Relaxed structures: amorphous PYO4 on 4H-SiC

The learned potential PET-MAD made the insulator by melting and quenching. DFT then relaxed each cell, the stacks only partly.

A periodic stack with two interfaces, and hydrogen caps where the channel is cut (C120H24O76P16Si120Y16), relaxed in r2SCAN:
372
Lattice="9.2284 5.328 0 -9.2284 5.328 0 0 0 44.6201" pbc="T T T"
Si -6.173 5.28 0.035
Si -3.081 5.287 0.066
Si 6.151 5.336 0.082
Si -1.552 7.959 0.061
Si 1.53 7.992 0.099
Si -0.003 10.624 0.126
C -6.112 7.097 0.497
C -3.075 1.791 0.649
C 0.003 1.763 0.587
C -4.646 4.411 0.633
C -1.516 4.417 0.624
C 1.529 4.428 0.596
C 4.601 4.423 0.605
C 0.003 7.087 0.609
C 3.073 7.104 0.612
C -3.067 7.082 0.673
C -1.53 9.738 0.672
C 1.534 9.758 0.707
Si -3.076 1.787 2.515
Si -0.006 1.78 2.506
Si -4.622 4.43 2.519
Si -1.528 4.431 2.5
Si 1.532 4.438 2.492
Si 4.606 4.433 2.498
Si -6.137 7.106 2.483
Si -3.076 7.104 2.533
Si -0.001 7.094 2.517
Si 3.079 7.102 2.51
Si -1.536 9.76 2.543
Si 1.54 9.763 2.566
C -1.538 0.888 3.142
C 1.538 0.888 3.142
C -6.152 3.552 3.142
C -3.076 3.552 3.142
C 0 3.552 3.142
C 3.076 3.552 3.142
C 6.152 3.552 3.142
C -4.614 6.216 3.142
C -1.538 6.216 3.142
C 1.538 6.216 3.142
C 4.614 6.216 3.142
C 0 8.88 3.142
Si -1.538 0.888 5.036
Si 1.538 0.888 5.036
Si -6.152 3.552 5.036
Si -3.076 3.552 5.036
Si 0 3.552 5.036
Si 3.076 3.552 5.036
Si 6.152 3.552 5.036
Si -4.614 6.216 5.036
Si -1.538 6.216 5.036
Si 1.538 6.216 5.036
Si 4.614 6.216 5.036
Si 0 8.88 5.036
C -3.076 1.776 5.666
C 0 1.776 5.666
C 3.076 1.776 5.666
C -7.69 4.44 5.666
C -4.614 4.44 5.666
C -1.538 4.44 5.666
C 1.538 4.44 5.666
C 4.614 4.44 5.666
C 7.69 4.44 5.666
C -3.076 7.104 5.666
C 0 7.104 5.666
C 3.076 7.104 5.666
Si -3.076 1.776 7.554
Si 0 1.776 7.554
Si 3.076 1.776 7.554
Si -7.69 4.44 7.554
Si -4.614 4.44 7.554
Si -1.538 4.44 7.554
Si 1.538 4.44 7.554
Si 4.614 4.44 7.554
Si 7.69 4.44 7.554
Si -3.076 7.104 7.554
Si 0 7.104 7.554
Si 3.076 7.104 7.554
C 0 0 8.178
C -4.614 2.664 8.178
C -1.538 2.664 8.178
C 1.538 2.664 8.178
C 4.614 2.664 8.178
C -6.152 5.328 8.178
C -3.076 5.328 8.178
C 0 5.328 8.178
C 3.076 5.328 8.178
C 6.152 5.328 8.178
C -1.538 7.992 8.178
C 1.538 7.992 8.178
Si 0 0 10.071
Si -4.614 2.664 10.071
Si -1.538 2.664 10.071
Si 1.538 2.664 10.071
Si 4.614 2.664 10.071
Si -6.152 5.328 10.071
Si -3.076 5.328 10.071
Si 0 5.328 10.071
Si 3.076 5.328 10.071
Si 6.152 5.328 10.071
Si -1.538 7.992 10.071
Si 1.538 7.992 10.071
C -3.076 1.776 10.702
C 0 1.776 10.702
C 3.076 1.776 10.702
C -7.69 4.44 10.702
C -4.614 4.44 10.702
C -1.538 4.44 10.702
C 1.538 4.44 10.702
C 4.614 4.44 10.702
C 7.69 4.44 10.702
C -3.076 7.104 10.702
C 0 7.104 10.702
C 3.076 7.104 10.702
H -3.076 1.776 11.772
H 0 1.776 11.772
H 3.076 1.776 11.772
H -7.69 4.44 11.772
H -4.614 4.44 11.772
H -1.538 4.44 11.772
H 1.538 4.44 11.772
H 4.614 4.44 11.772
H 7.69 4.44 11.772
H -3.076 7.104 11.772
H 0 7.104 11.772
H 3.076 7.104 11.772
H -3.076 1.776 15.632
H 0 1.776 15.632
H 3.076 1.776 15.632
H -7.69 4.44 15.632
H -4.614 4.44 15.632
H -1.538 4.44 15.632
H 1.538 4.44 15.632
H 4.614 4.44 15.632
H 7.69 4.44 15.632
H -3.076 7.104 15.632
H 0 7.104 15.632
H 3.076 7.104 15.632
C -3.076 1.776 16.702
C 0 1.776 16.702
C 3.076 1.776 16.702
C -7.69 4.44 16.702
C -4.614 4.44 16.702
C -1.538 4.44 16.702
C 1.538 4.44 16.702
C 4.614 4.44 16.702
C 7.69 4.44 16.702
C -3.076 7.104 16.702
C 0 7.104 16.702
C 3.076 7.104 16.702
Si 0 0 17.333
Si -4.614 2.664 17.333
Si -1.538 2.664 17.333
Si 1.538 2.664 17.333
Si 4.614 2.664 17.333
Si -6.152 5.328 17.333
Si -3.076 5.328 17.333
Si 0 5.328 17.333
Si 3.076 5.328 17.333
Si 6.152 5.328 17.333
Si -1.538 7.992 17.333
Si 1.538 7.992 17.333
C 0 0 19.227
C -4.614 2.664 19.227
C -1.538 2.664 19.227
C 1.538 2.664 19.227
C 4.614 2.664 19.227
C -6.152 5.328 19.227
C -3.076 5.328 19.227
C 0 5.328 19.227
C 3.076 5.328 19.227
C 6.152 5.328 19.227
C -1.538 7.992 19.227
C 1.538 7.992 19.227
Si -3.076 1.776 19.85
Si 0 1.776 19.85
Si 3.076 1.776 19.85
Si -7.69 4.44 19.85
Si -4.614 4.44 19.85
Si -1.538 4.44 19.85
Si 1.538 4.44 19.85
Si 4.614 4.44 19.85
Si 7.69 4.44 19.85
Si -3.076 7.104 19.85
Si 0 7.104 19.85
Si 3.076 7.104 19.85
C -3.076 1.776 21.738
C 0 1.776 21.738
C 3.076 1.776 21.738
C -7.69 4.44 21.738
C -4.614 4.44 21.738
C -1.538 4.44 21.738
C 1.538 4.44 21.738
C 4.614 4.44 21.738
C 7.69 4.44 21.738
C -3.076 7.104 21.738
C 0 7.104 21.738
C 3.076 7.104 21.738
Si -1.538 0.888 22.369
Si 1.538 0.888 22.369
Si -6.152 3.552 22.369
Si -3.076 3.552 22.369
Si 0 3.552 22.369
Si 3.076 3.552 22.369
Si 6.152 3.552 22.369
Si -4.614 6.216 22.369
Si -1.538 6.216 22.369
Si 1.538 6.216 22.369
Si 4.614 6.216 22.369
Si 0 8.88 22.369
C -1.538 0.888 24.262
C 1.538 0.888 24.262
C -6.152 3.552 24.262
C -3.076 3.552 24.262
C 0 3.552 24.262
C 3.076 3.552 24.262
C 6.152 3.552 24.262
C -4.614 6.216 24.262
C -1.538 6.216 24.262
C 1.538 6.216 24.262
C 4.614 6.216 24.262
C 0 8.88 24.262
Si 0.003 7.103 24.809
Si -0.005 1.778 24.918
Si -7.684 4.447 24.903
Si -4.612 4.441 24.91
Si -1.545 4.435 24.882
Si 1.541 4.434 24.882
Si 4.609 4.438 24.916
Si 7.693 4.453 24.871
Si -6.145 7.103 24.927
Si -3.091 7.106 24.881
Si 3.076 7.109 24.887
Si 6.154 7.1 24.918
C 0 7.108 26.649
C -0.018 1.794 26.817
C 3.087 1.783 26.822
C -4.607 4.442 26.787
C 1.535 4.449 26.779
C 4.593 4.448 26.83
C -7.681 4.457 26.824
C -1.55 4.451 26.757
C 7.711 4.459 26.75
C -3.095 7.131 26.759
C 3.055 7.124 26.788
C 6.149 7.087 26.812
Si -0.018 5.335 27.231
Si -1.54 8.002 27.181
Si 1.499 8 27.299
Si 0.007 0.029 27.424
Si -4.608 2.672 27.438
Si 6.163 5.296 27.438
Si -3.085 5.356 27.43
Si 3.054 5.355 27.382
Si -1.568 2.695 27.473
Si 1.533 2.664 27.453
Si 4.618 2.673 27.513
Si -6.109 5.34 27.486
O -0.086 5.629 28.925
O -1.314 7.891 28.852
O 1.566 2.716 29.047
O 6.271 5.093 29.048
O -3.046 5.463 29.023
O 2.922 5.489 29.041
O 1.152 7.857 29.017
O 4.565 7.934 29.046
O -1.699 2.839 29.077
O -9.184 5.326 29.061
O -6.031 5.354 29.109
O -4.531 8.002 29.162
P -0.114 7.083 29.508
Y 2.92 1.976 30.475
Y 6.216 6.785 30.501
P 0.068 0.104 30.646
Y -1.85 4.606 30.567
P 2.814 5.634 30.567
Y -5.402 3.854 30.743
Y -2.752 8.589 30.666
O -0.718 6.935 30.882
O 1.554 6.341 31.006
O -0.9 1.157 31.084
O -7.744 5.688 31.123
O -0.356 9.348 31.113
O 2.942 4.247 31.195
O 3.961 6.467 31.168
O -3.411 3.439 31.402
O 6.008 4.942 31.817
O -2.839 6.425 31.858
O -0.245 4.059 31.991
O -5.234 5.721 32.004
O 4.619 2.689 32.4
Y 0.568 7.751 32.601
P -4.132 6.553 32.666
O 2.727 8.534 32.679
Y 4.288 4.893 32.949
P 0.078 4.46 33.389
O -1.256 8.617 33.603
O -0.276 5.981 33.705
O 1.545 4.27 33.755
O 4.607 7.253 33.928
O 7.588 5.826 34.102
O -3.905 6.268 34.149
P 3.257 7.992 34.053
O -0.876 3.829 34.45
O 2.116 6.992 34.411
P -1.569 9.736 34.573
O 6.083 4.035 34.985
O -5.939 3.78 35.067
Y -2.449 2.368 35.175
O 3.869 4.918 35.294
Y -1.92 5.869 35.38
Y 1.712 5.199 35.834
O -0.749 9.521 35.822
O -3.132 4.255 35.962
P 5.182 4.817 36.047
O 1.639 3.017 36.24
Y -5.049 5.266 36.364
O 5.826 6.087 36.47
O -0.696 1.943 36.557
O -3.322 6.955 36.808
P 0.768 2.011 36.92
O -7.843 5.954 37.032
O -0.237 5.966 36.997
O 4.894 3.867 37.233
O 2.002 5.782 37.944
P -3.401 8.036 37.904
Y -0.188 9.78 37.86
O 0.804 7.967 38.146
P 0.65 6.446 38.241
O -2.078 8.68 38.189
O -5.346 4.957 38.329
O 0.738 2.584 38.487
O -4.24 7.601 39.05
O -0.936 0.825 39.268
P -0.355 2.213 39.517
O 0.13 6.083 39.64
O -1.34 3.288 39.794
Y -4.926 5.799 40.103
O 0.414 1.93 40.902
O 1.698 4.046 40.85
O 5.609 6.834 40.889
O 3.243 7.651 40.917
O 1.288 9.743 40.918
O -4.009 3.937 40.958
O 2.886 1.813 41.073
O -2.818 6.663 41.132
O -2.571 9.129 41.092
P 1.748 2.683 41.439
Y 1.686 6.163 41.412
P 4.659 7.894 41.382
Y 7.372 5.873 41.533
Y -1.789 4.61 41.628
P -2.818 7.94 41.966
P 1.426 9.708 42.374
O -1.554 2.644 42.899
O -0.038 5.397 42.893
O -4.132 8.01 42.881
O 1.495 2.652 42.959
O -6.513 5.052 42.975
O 2.942 5.437 42.975
O -1.626 7.884 43.015
O 4.618 7.94 42.968
O 1.408 8.239 43.001
O 0.169 10.451 43.037
O -3.136 5.201 43.121
O 6.267 5.33 43.142
Si -1.557 2.657 44.533
Si -0.009 5.314 44.537
Si -4.508 7.998 44.549
Si 1.542 2.668 44.614
Si 3.065 5.326 44.556
Si 4.625 7.967 44.605

A periodic stack with two interfaces, and hydrogen caps where the channel is cut (C120H24O76P16Si120Y16), relaxed in r2SCAN:
372
Lattice="9.2284 5.328 0 -9.2284 5.328 0 0 0 45.2943" pbc="T T T"
Si 6.173 5.326 0.042
Si 9.219 5.324 0.041
Si -4.576 7.985 0.001
Si -1.533 8.021 0.081
C 3.084 7.082 0.538
C -3.088 1.785 0.572
C 0.021 1.783 0.573
C 3.071 1.821 0.645
C -7.695 4.449 0.616
C -1.554 4.445 0.617
C 4.623 4.448 0.607
C -4.633 4.451 0.59
C 1.514 4.466 0.625
C -3.042 7.087 0.649
C -0.002 7.122 0.635
C 7.69 4.456 0.715
Si -3.081 1.784 2.485
Si 0.008 1.782 2.489
Si 3.073 1.789 2.505
Si -7.69 4.445 2.498
Si -4.615 4.444 2.48
Si -1.543 4.448 2.487
Si 1.533 4.449 2.501
Si 4.614 4.445 2.503
Si -3.07 7.098 2.515
Si -0.001 7.108 2.507
Si 3.079 7.1 2.47
Si 7.691 4.444 2.554
C -1.538 0.888 3.142
C 1.538 0.888 3.142
C -6.152 3.552 3.142
C -3.076 3.552 3.142
C 0 3.552 3.142
C 3.076 3.552 3.142
C 6.152 3.552 3.142
C -4.614 6.216 3.142
C -1.538 6.216 3.142
C 1.538 6.216 3.142
C 4.614 6.216 3.142
C 0 8.88 3.142
Si -1.538 0.888 5.036
Si 1.538 0.888 5.036
Si -6.152 3.552 5.036
Si -3.076 3.552 5.036
Si 0 3.552 5.036
Si 3.076 3.552 5.036
Si 6.152 3.552 5.036
Si -4.614 6.216 5.036
Si -1.538 6.216 5.036
Si 1.538 6.216 5.036
Si 4.614 6.216 5.036
Si 0 8.88 5.036
C -3.076 1.776 5.666
C 0 1.776 5.666
C 3.076 1.776 5.666
C -7.69 4.44 5.666
C -4.614 4.44 5.666
C -1.538 4.44 5.666
C 1.538 4.44 5.666
C 4.614 4.44 5.666
C 7.69 4.44 5.666
C -3.076 7.104 5.666
C 0 7.104 5.666
C 3.076 7.104 5.666
Si -3.076 1.776 7.554
Si 0 1.776 7.554
Si 3.076 1.776 7.554
Si -7.69 4.44 7.554
Si -4.614 4.44 7.554
Si -1.538 4.44 7.554
Si 1.538 4.44 7.554
Si 4.614 4.44 7.554
Si 7.69 4.44 7.554
Si -3.076 7.104 7.554
Si 0 7.104 7.554
Si 3.076 7.104 7.554
C 0 0 8.178
C -4.614 2.664 8.178
C -1.538 2.664 8.178
C 1.538 2.664 8.178
C 4.614 2.664 8.178
C -6.152 5.328 8.178
C -3.076 5.328 8.178
C 0 5.328 8.178
C 3.076 5.328 8.178
C 6.152 5.328 8.178
C -1.538 7.992 8.178
C 1.538 7.992 8.178
Si 0 0 10.071
Si -4.614 2.664 10.071
Si -1.538 2.664 10.071
Si 1.538 2.664 10.071
Si 4.614 2.664 10.071
Si -6.152 5.328 10.071
Si -3.076 5.328 10.071
Si 0 5.328 10.071
Si 3.076 5.328 10.071
Si 6.152 5.328 10.071
Si -1.538 7.992 10.071
Si 1.538 7.992 10.071
C -3.076 1.776 10.702
C 0 1.776 10.702
C 3.076 1.776 10.702
C -7.69 4.44 10.702
C -4.614 4.44 10.702
C -1.538 4.44 10.702
C 1.538 4.44 10.702
C 4.614 4.44 10.702
C 7.69 4.44 10.702
C -3.076 7.104 10.702
C 0 7.104 10.702
C 3.076 7.104 10.702
H -3.076 1.776 11.772
H 0 1.776 11.772
H 3.076 1.776 11.772
H -7.69 4.44 11.772
H -4.614 4.44 11.772
H -1.538 4.44 11.772
H 1.538 4.44 11.772
H 4.614 4.44 11.772
H 7.69 4.44 11.772
H -3.076 7.104 11.772
H 0 7.104 11.772
H 3.076 7.104 11.772
H -3.076 1.776 15.632
H 0 1.776 15.632
H 3.076 1.776 15.632
H -7.69 4.44 15.632
H -4.614 4.44 15.632
H -1.538 4.44 15.632
H 1.538 4.44 15.632
H 4.614 4.44 15.632
H 7.69 4.44 15.632
H -3.076 7.104 15.632
H 0 7.104 15.632
H 3.076 7.104 15.632
C -3.076 1.776 16.702
C 0 1.776 16.702
C 3.076 1.776 16.702
C -7.69 4.44 16.702
C -4.614 4.44 16.702
C -1.538 4.44 16.702
C 1.538 4.44 16.702
C 4.614 4.44 16.702
C 7.69 4.44 16.702
C -3.076 7.104 16.702
C 0 7.104 16.702
C 3.076 7.104 16.702
Si 0 0 17.333
Si -4.614 2.664 17.333
Si -1.538 2.664 17.333
Si 1.538 2.664 17.333
Si 4.614 2.664 17.333
Si -6.152 5.328 17.333
Si -3.076 5.328 17.333
Si 0 5.328 17.333
Si 3.076 5.328 17.333
Si 6.152 5.328 17.333
Si -1.538 7.992 17.333
Si 1.538 7.992 17.333
C 0 0 19.227
C -4.614 2.664 19.227
C -1.538 2.664 19.227
C 1.538 2.664 19.227
C 4.614 2.664 19.227
C -6.152 5.328 19.227
C -3.076 5.328 19.227
C 0 5.328 19.227
C 3.076 5.328 19.227
C 6.152 5.328 19.227
C -1.538 7.992 19.227
C 1.538 7.992 19.227
Si -3.076 1.776 19.85
Si 0 1.776 19.85
Si 3.076 1.776 19.85
Si -7.69 4.44 19.85
Si -4.614 4.44 19.85
Si -1.538 4.44 19.85
Si 1.538 4.44 19.85
Si 4.614 4.44 19.85
Si 7.69 4.44 19.85
Si -3.076 7.104 19.85
Si 0 7.104 19.85
Si 3.076 7.104 19.85
C -3.076 1.776 21.738
C 0 1.776 21.738
C 3.076 1.776 21.738
C -7.69 4.44 21.738
C -4.614 4.44 21.738
C -1.538 4.44 21.738
C 1.538 4.44 21.738
C 4.614 4.44 21.738
C 7.69 4.44 21.738
C -3.076 7.104 21.738
C 0 7.104 21.738
C 3.076 7.104 21.738
Si -1.538 0.888 22.369
Si 1.538 0.888 22.369
Si -6.152 3.552 22.369
Si -3.076 3.552 22.369
Si 0 3.552 22.369
Si 3.076 3.552 22.369
Si 6.152 3.552 22.369
Si -4.614 6.216 22.369
Si -1.538 6.216 22.369
Si 1.538 6.216 22.369
Si 4.614 6.216 22.369
Si 0 8.88 22.369
C -1.538 0.888 24.262
C 1.538 0.888 24.262
C -6.152 3.552 24.262
C -3.076 3.552 24.262
C 0 3.552 24.262
C 3.076 3.552 24.262
C 6.152 3.552 24.262
C -4.614 6.216 24.262
C -1.538 6.216 24.262
C 1.538 6.216 24.262
C 4.614 6.216 24.262
C 0 8.88 24.262
Si -3.072 1.778 24.919
Si 0.002 1.768 24.905
Si -4.602 4.427 24.896
Si -1.536 4.441 24.895
Si 1.534 4.433 24.863
Si 4.621 4.438 24.926
Si 7.695 4.444 24.923
Si -6.152 7.095 24.877
Si -3.086 7.103 24.915
Si -0.018 7.114 24.9
Si 3.084 7.113 24.88
Si 1.531 9.758 24.887
C 1.535 4.42 26.741
C -6.167 7.059 26.745
C -3.06 1.778 26.811
C 0.021 1.75 26.797
C -4.582 4.387 26.759
C -1.516 4.441 26.777
C 7.704 4.454 26.802
C -3.13 7.084 26.805
C -0.049 7.116 26.805
C 3.086 7.11 26.768
C 1.53 9.722 26.766
C 4.615 4.428 26.886
Si 0.006 5.335 27.319
Si 3.05 5.34 27.321
Si 1.519 7.96 27.34
Si 1.554 2.635 27.356
Si -1.504 2.669 27.431
Si -6.123 5.252 27.352
Si -4.674 7.934 27.425
Si -3.076 5.305 27.46
Si 6.207 5.351 27.516
Si -1.644 8.031 27.533
Si 4.642 7.969 27.473
Si 0.036 10.627 27.484
O -6.085 5.057 28.908
O -1.346 2.733 29.026
O 1.719 2.708 29.028
O -3 5.21 29.036
O 0.247 5.456 29.043
O 2.739 5.507 28.963
O 4.231 2.538 29.109
O -9.02 5.283 29.109
O 6.308 5.448 29.119
O 1.496 7.682 29.076
O 4.608 7.783 29.123
O -1.964 8.177 29.082
P 1.525 6.192 29.654
P 2.901 2.506 30.052
Y -7.241 4.528 30.542
Y -1.596 4.495 30.501
Y -1.141 1.063 30.583
Y 5.582 3.931 30.705
P 4.647 7.615 30.716
O 3.118 3.714 30.922
O -6.552 6.621 30.877
O 1.582 6.137 31.117
O 4.37 6.177 31.132
O -3.168 2.67 31.199
O 3.576 8.54 31.268
O -1.038 6.531 31.363
O -0.658 2.909 31.745
O 7.123 4.892 31.756
O -3.393 7.3 31.759
O -8.619 5.228 32.12
P -2.184 6.605 32.365
O -2.481 5.086 32.641
Y 2.961 5.147 32.807
O 4.76 4.198 33.062
Y -1.933 3.002 33.409
P -8.816 5.293 33.649
O -1.825 7.378 33.663
Y 6.747 4.388 33.772
O -0.816 0.848 33.943
O 0.08 9.229 34.225
O -7.53 5.826 34.294
O 0.542 5.592 34.394
O 2.033 3.642 34.715
O 3.483 6.387 34.668
O 6.029 6.637 34.665
O -0.446 3.362 35.21
O -3.074 4 35.204
P 0.754 4.35 35.281
Y 2.949 1.708 35.423
P 4.729 6.363 35.496
Y -0.459 7.373 35.467
O -4.403 6.08 35.851
O -2.183 8.801 35.947
O 4.984 4.815 35.977
P -3.211 5.191 36.182
O -1.913 5.968 36.238
Y -2.208 2.473 36.689
O 0.968 4.803 36.727
O 4.824 7.206 36.741
P 6.244 4.32 36.968
O 7.135 5.569 37.276
O -6.99 6.52 37.391
O -3.419 4.426 37.549
O 0.348 8.308 37.809
O -0.586 2.705 38.193
O 2.757 8.712 38.587
P 2.273 1.589 38.861
Y 0.756 4.637 38.911
O -1.272 5.513 38.945
P 1.423 8.068 38.904
O 2.305 3.08 39.024
O 1.609 6.585 39.271
Y -4.683 4.29 39.41
O 0.83 1.094 39.501
Y -1.093 9.575 39.451
P -0.512 2.019 39.575
O -5.883 6.171 39.641
O -2.253 7.77 39.568
O -1.608 1.046 39.832
P -1.894 6.369 40.026
O 0.799 8.672 40.213
O -0.347 3.144 40.572
O -3.176 5.664 40.598
O -0.913 6.357 41.226
O -3.478 2.906 41.273
O -5.438 4.236 41.589
O 3.452 7.107 41.575
O -1.518 9.67 41.635
O 1.492 4.711 41.652
O 3.268 3.027 41.793
Y 1.203 6.924 41.895
P -4.831 2.871 42.007
Y -1.598 4.287 42.268
Y -4.9 6.415 42.263
P 2.364 3.896 42.597
P -1.537 9.75 43.104
O -4.591 2.744 43.563
O -1.508 2.703 43.644
O 1.557 2.958 43.6
O 3.021 4.983 43.588
O -3.129 5.331 43.579
O -0.119 5.436 43.634
O 6.428 5.156 43.672
O 8.942 5.173 43.677
O -6.242 5.576 43.684
O -4.406 7.899 43.734
O 1.493 8.015 43.651
O -1.513 8.303 43.714
Si -4.624 2.699 45.215
Si -1.532 2.687 45.228
Si -3.089 5.34 45.206
Si -0.039 5.37 45.233
Si 1.53 8.013 45.235
Si 1.55 2.72 45.266
Si 3.063 5.277 45.251
Si -6.179 5.392 45.251
